Relaxed crystal structures

MoPtAl (F-43m), relaxed in r2SCAN:
{"group": "F-43m", "cell": {"a": 5.971}, "sites": [["Mo", "4a", 0, 0, 0], ["Al", "4b", 0.5, 0.5, 0.5], ["Pt", "4c", 0.25, 0.25, 0.25]]}

MgMoPt (F-43m), relaxed in PBE:
{"group": "F-43m", "cell": {"a": 6.079}, "sites": [["Mo", "4a", 0, 0, 0], ["Mg", "4b", 0.5, 0.5, 0.5], ["Pt", "4c", 0.25, 0.25, 0.25]]}

CaMoPt (F-43m), relaxed in PBE:
{"group": "F-43m", "cell": {"a": 6.421}, "sites": [["Mo", "4a", 0, 0, 0], ["Ca", "4b", 0.5, 0.5, 0.5], ["Pt", "4c", 0.25, 0.25, 0.25]]}

MgMoPt (F-43m), relaxed in r2SCAN:
{"group": "F-43m", "cell": {"a": 6.041}, "sites": [["Mo", "4a", 0, 0, 0], ["Mg", "4b", 0.5, 0.5, 0.5], ["Pt", "4c", 0.25, 0.25, 0.25]]}

MoPtGe (Pnma), relaxed in r2SCAN:
{"group": "Pnma", "cell": {"a": 5.975, "b": 4.096, "c": 7.459}, "sites": [["Mo", "4c", 0.0306, 0.25, 0.685], ["Pt", "4c", 0.1485, 0.25, 0.0672], ["Ge", "4c", 0.7341, 0.25, 0.1133]]}

MgMo2Pt (F-43m), relaxed in r2SCAN:
{"group": "F-43m", "cell": {"a": 6.299}, "sites": [["Mo", "4a", 0, 0, 0], ["Mg", "4b", 0.5, 0.5, 0.5], ["Pt", "4c", 0.25, 0.25, 0.25], ["Mo", "4d", 0.75, 0.75, 0.75]]}
